Relaxed structures: Fm-3m Ar(111) on C2/c Nb2O5(001)

8 cells of Ar(111) on 3 of Nb2O5(001), with [3-2-1] along [1-30]; the film is strained by +0.7% and −0.2% in the plane and +0.0% along its normal. The learned potential PET-MAD placed the film on the substrate, for up to three pairs of terminations. DFT then relaxed up to 6 Å on each side of the interface, with the rest of the substrate held and the rest of the film rigid, and the same atoms of each slab alone.

The interface (Ar56Nb42O105), relaxed in r2SCAN+rVV10:
203
Lattice="-7.3021 -6.385 0 7.3021 -6.385 0 0 0 53.76" pbc="T T F"
O -0.197 -12.45 6.58
O -2.631 -6.065 6.58
O 2.237 -6.065 6.58
O -5.023 -4.962 7.527
O -0.155 -4.962 7.527
O 4.713 -4.962 7.527
O -4.031 -8.228 7.734
O 0.837 -8.228 7.734
O -1.597 -1.843 7.734
Nb -3.565 -6.312 7.975
Nb 1.303 -6.312 7.975
Nb 6.171 -6.312 7.975
Nb 1.222 -10.023 8.324
Nb -1.212 -3.638 8.324
Nb 3.656 -3.638 8.324
O -0.355 -10.857 8.881
O -2.789 -4.472 8.881
O 2.079 -4.472 8.881
O -2.128 -6.971 9.285
O 2.74 -6.971 9.285
O 0.306 -0.587 9.285
O -2.739 -9.77 9.824
O 2.129 -9.77 9.824
O -0.305 -3.384 9.824
O -4.549 -5.982 10.233
O 0.319 -5.982 10.233
O 5.187 -5.982 10.233
O -0.501 -8.805 10.816
O 4.367 -8.805 10.816
Nb -6.053 -7.034 10.845
Nb -1.184 -7.034 10.845
Nb 3.684 -7.034 10.845
O 1.933 -2.42 10.816
Nb -1.184 -10.632 10.911
Nb -3.618 -4.247 10.911
Nb 1.25 -4.247 10.911
O 0.351 -11.604 11.541
O -2.083 -5.219 11.541
O 2.785 -5.219 11.541
O -2.715 -7.716 12.049
O 2.153 -7.716 12.049
O -0.281 -1.331 12.049
O -2.158 -10.604 12.409
O -4.592 -4.219 12.409
O 0.276 -4.219 12.409
O -5.22 -6.727 12.919
O -0.352 -6.727 12.919
O 4.516 -6.727 12.919
Nb 1.175 -11.314 13.575
O 0.486 -9.53 13.571
Nb -3.693 -7.746 13.567
Nb 1.175 -7.746 13.567
Nb -1.259 -4.928 13.575
Nb 3.609 -4.928 13.575
O -1.948 -3.145 13.571
O 2.92 -3.145 13.571
Nb -1.259 -1.361 13.567
O -0.352 -12.332 14.224
O -2.786 -5.947 14.224
O 2.082 -5.947 14.224
O -2.158 -8.455 14.734
O 2.71 -8.455 14.734
O 0.276 -2.07 14.734
O -5.144 -4.939 15.086
O -0.276 -4.939 15.086
O 4.592 -4.939 15.086
O -4.516 -7.447 15.596
O 0.352 -7.447 15.596
O 5.22 -7.447 15.596
O -0.486 -10.25 16.248
Nb -1.175 -8.466 16.245
Nb 3.693 -8.466 16.245
O -2.92 -3.865 16.248
O 1.948 -3.865 16.248
Nb 1.259 -2.081 16.245
Nb -3.609 -5.649 16.252
Nb 1.259 -5.649 16.252
Nb 6.127 -5.649 16.252
O -6.95 -6.667 16.901
O -2.082 -6.667 16.901
O 2.786 -6.667 16.901
O -2.71 -9.175 17.411
O 2.158 -9.175 17.411
O -0.276 -2.79 17.411
O -4.592 -5.659 17.763
O 0.276 -5.659 17.763
O 5.144 -5.659 17.763
O -5.22 -8.167 18.273
O -0.352 -8.167 18.273
O 4.516 -8.167 18.273
O 0.486 -10.97 18.926
Nb -3.693 -9.186 18.922
Nb 1.175 -9.186 18.922
Nb -6.127 -6.369 18.93
Nb -1.259 -6.369 18.93
Nb 3.609 -6.369 18.93
O -1.948 -4.585 18.926
O 2.92 -4.585 18.926
Nb -1.259 -2.801 18.922
O -2.786 -7.388 19.578
O 2.082 -7.387 19.578
O -0.352 -1.002 19.578
O -2.138 -9.918 20.047
O 2.729 -9.918 20.047
O 0.296 -3.534 20.047
O -5.142 -6.402 20.446
O -0.274 -6.403 20.446
O 4.595 -6.403 20.446
O 0.354 -8.904 20.945
O -2.081 -2.519 20.944
O 2.788 -2.52 20.944
Nb -1.183 -9.885 21.567
Nb -3.611 -7.093 21.643
Nb 1.256 -7.093 21.644
Nb 6.125 -7.092 21.642
Nb -3.618 -3.5 21.566
Nb 1.25 -3.501 21.566
O -0.487 -11.701 21.665
O -2.923 -5.317 21.665
O 1.946 -5.317 21.665
O -2.11 -8.147 22.232
O 2.759 -8.145 22.233
O 0.325 -1.762 22.233
O 2.128 -10.741 22.663
O -0.306 -4.358 22.661
O 4.562 -4.356 22.66
O -4.556 -7.159 23.199
O 0.312 -7.156 23.202
O 5.179 -7.158 23.198
O -0.363 -9.658 23.595
O -2.798 -3.271 23.59
O 2.07 -3.274 23.59
Nb 1.217 -10.49 24.166
Nb -1.218 -4.104 24.163
Nb 3.651 -4.104 24.163
Nb -1.137 -7.819 24.511
Nb 3.732 -7.82 24.507
Nb 1.299 -1.438 24.508
O -6.446 -5.906 24.74
O -1.582 -5.901 24.743
O 3.29 -5.902 24.742
O -2.598 -9.148 24.939
O 2.268 -9.146 24.941
O -0.162 -2.767 24.943
O -5.041 -8.097 25.878
O -0.183 -8.088 25.887
O 4.697 -8.093 25.875
Ar -1.133 -11.714 27.605
Ar -4.673 -5.234 27.803
Ar 2.546 -5.356 28.171
Ar -1.054 -5.324 28.331
Ar -2.847 -8.498 28.499
Ar 0.755 -2.065 28.769
Ar 0.842 -8.629 28.908
Ar 4.44 -8.505 29.009
Ar 4.601 -4.565 31.265
Ar 0.919 -4.511 31.587
Ar 0.905 -10.916 31.698
Ar -2.759 -4.515 31.714
Ar -4.549 -7.721 31.773
Ar -0.953 -7.689 31.829
Ar 2.685 -7.645 31.912
Ar -0.918 -1.307 31.883
Ar -0.926 -11.957 34.77
Ar -2.751 -8.765 34.77
Ar 0.9 -8.765 34.77
Ar 4.551 -8.765 34.77
Ar -4.577 -5.572 34.77
Ar -0.926 -5.572 34.77
Ar 2.725 -5.572 34.77
Ar 0.9 -2.38 34.77
Ar 0.9 -10.893 37.76
Ar -4.577 -7.701 37.76
Ar -0.926 -7.701 37.76
Ar 2.725 -7.701 37.76
Ar -2.751 -4.508 37.76
Ar 0.9 -4.508 37.76
Ar 4.551 -4.508 37.76
Ar -0.926 -1.316 37.76
Ar -0.926 -9.829 40.749
Ar 2.725 -9.829 40.749
Ar -6.402 -6.636 40.749
Ar -2.751 -6.636 40.749
Ar 0.9 -6.636 40.749
Ar 4.551 -6.636 40.749
Ar -0.926 -3.444 40.749
Ar 2.725 -3.444 40.749
Ar -2.794 -8.736 43.882
Ar 0.857 -8.736 43.882
Ar 4.508 -8.736 43.882
Ar -4.619 -5.544 43.882
Ar -0.968 -5.544 43.882
Ar 2.683 -5.544 43.882
Ar 6.334 -5.544 43.882
Ar 0.857 -2.351 43.882
Ar 0.866 -10.863 46.965
Ar -4.61 -7.671 46.965
Ar -0.959 -7.671 46.965
Ar 2.692 -7.671 46.965
Ar -2.785 -4.478 46.965
Ar 0.866 -4.478 46.965
Ar 4.517 -4.478 46.965
Ar -0.959 -1.286 46.965

The strained slab of Fm-3m Ar(111) alone (Ar56), relaxed in r2SCAN+rVV10:
56
Lattice="-7.3021 -6.385 0 7.3021 -6.385 0 0 0 32" pbc="T T F"
Ar -0.908 -11.848 6.828
Ar 0.923 -8.663 6.83
Ar -2.719 -8.645 6.83
Ar 4.575 -8.649 6.832
Ar -4.555 -5.464 6.827
Ar -0.896 -5.456 6.833
Ar 2.749 -5.462 6.83
Ar 0.932 -2.266 6.831
Ar 0.94 -10.791 9.895
Ar -4.53 -7.596 9.9
Ar -0.876 -7.59 9.903
Ar 2.762 -7.6 9.9
Ar -2.711 -4.405 9.897
Ar 0.94 -4.399 9.895
Ar 4.588 -4.398 9.896
Ar -0.888 -1.21 9.897
Ar -0.901 -11.862 12.978
Ar -2.727 -8.67 12.978
Ar 0.924 -8.67 12.978
Ar 4.575 -8.67 12.978
Ar -4.552 -5.477 12.978
Ar -0.901 -5.477 12.978
Ar 2.75 -5.477 12.978
Ar 0.924 -2.285 12.978
Ar 0.924 -10.798 15.967
Ar -4.552 -7.606 15.967
Ar -0.901 -7.606 15.967
Ar 2.75 -7.606 15.967
Ar -2.727 -4.413 15.967
Ar 0.924 -4.413 15.967
Ar 4.575 -4.413 15.967
Ar -0.901 -1.221 15.967
Ar -0.901 -9.734 18.956
Ar 2.75 -9.734 18.956
Ar -6.378 -6.541 18.956
Ar -2.727 -6.542 18.956
Ar 0.924 -6.542 18.956
Ar 4.575 -6.542 18.956
Ar -0.901 -3.349 18.956
Ar 2.75 -3.349 18.956
Ar -0.944 -11.834 22.09
Ar -2.769 -8.641 22.09
Ar 0.882 -8.641 22.09
Ar 4.533 -8.641 22.09
Ar -4.595 -5.449 22.09
Ar -0.944 -5.449 22.09
Ar 2.707 -5.449 22.09
Ar 0.882 -2.256 22.09
Ar 0.891 -10.768 25.173
Ar -4.586 -7.576 25.173
Ar -0.935 -7.576 25.173
Ar 2.716 -7.576 25.173
Ar -2.76 -4.383 25.173
Ar 0.891 -4.383 25.173
Ar 4.542 -4.383 25.173
Ar -0.935 -1.191 25.173
